Relaxed point defects in TeW3Cs8O16 (Pm)

Each is one defect in a periodic cell, named by the atoms that it adds and removes. Nearby atoms may have rearranged, and its site needn't be the most stable one. Unless it was free, the lattice is the bulk crystal's, which may come from another functional.

One O vacancy (Cs24O47Te3W9), relaxed in r2SCAN:
83
Lattice="-8.5546 6.6036 -0.0043 -17.1049 13.2072 -11.7002 -17.1093 -6.6036 -0.0085" pbc="T T T"
O -32.497 9.928 -10.962
O -23.924 9.899 -10.952
O -38.363 13.194 -10.865
O -29.843 13.245 -10.856
O -23.928 16.486 -10.93
W -36.588 13.211 -10.82
W -28.071 13.201 -10.769
O -21.241 13.136 -10.742
Cs -32.768 13.221 -10.743
Cs -24.201 13.178 -10.715
W -19.468 13.198 -10.67
Cs -32.7 6.608 -10.649
O -27.458 8.067 -9.972
O -35.993 11.743 -10
O -27.53 11.743 -9.899
O -27.476 14.661 -9.935
O -36.05 8.047 -9.791
O -18.859 11.747 -9.831
Cs -29.934 9.835 -9.222
Cs -21.341 9.905 -9.249
Cs -38.471 9.995 -9.223
Cs -17.044 9.807 -8.297
Cs -25.678 9.884 -8.303
Cs -34.171 10.014 -8.315
O -31.772 5.159 -7.615
O -23.11 5.157 -7.644
O -31.772 8.047 -7.615
O -23.189 8.123 -7.631
O -14.517 8.056 -7.604
O -23.203 11.701 -7.615
O -25.592 6.56 -6.75
Te -23.772 6.62 -6.778
Cs -19.958 6.607 -6.775
Te -15.215 6.603 -6.751
Cs -20.089 13.236 -6.762
Te -32.547 6.604 -6.741
Cs -28.689 6.598 -6.739
O -17.033 6.701 -6.734
O -28.242 3.277 -6.562
O -28.232 9.907 -6.564
O -19.682 9.933 -6.567
O -23.049 -0.005 -5.128
O -23.064 6.636 -5.092
O -14.511 6.574 -5.065
O -25.763 3.149 -5.043
O -17.225 3.31 -4.976
O -17.219 10.113 -5.026
W -27.535 3.23 -4.923
Cs -22.818 3.221 -4.936
W -19.001 3.309 -4.908
W -18.99 9.988 -4.922
Cs -14.268 10.008 -4.913
Cs -14.29 3.299 -4.843
O -19.567 4.776 -4.068
O -11.066 4.834 -4.095
O -11.015 8.363 -4.098
O -19.577 1.859 -4.047
O -28.049 4.678 -4.019
O -19.475 8.521 -4.031
Cs -17.156 0.012 -3.398
Cs -17.156 6.587 -3.363
Cs -8.561 6.594 -3.263
Cs -21.448 -0.007 -2.48
Cs -12.872 0.002 -2.448
Cs -12.865 6.626 -2.371
O -15.316 -1.826 -1.764
O -23.861 1.858 -1.764
O -15.3 1.855 -1.773
O -6.795 1.818 -1.723
O -6.744 4.736 -1.736
O -15.302 4.772 -1.745
Cs -18.575 3.304 -0.954
Cs -18.565 -3.3 -0.933
W -14.73 -3.282 -0.92
O -12.954 -3.276 -0.87
O -4.402 3.229 -0.864
W -14.718 3.306 -0.917
O -12.941 3.311 -0.877
Cs -10.004 3.283 -0.914
W -6.178 3.27 -0.895
O -18.836 0.019 -0.783
O -10.279 -0.033 -0.718
O -10.242 6.636 -0.629
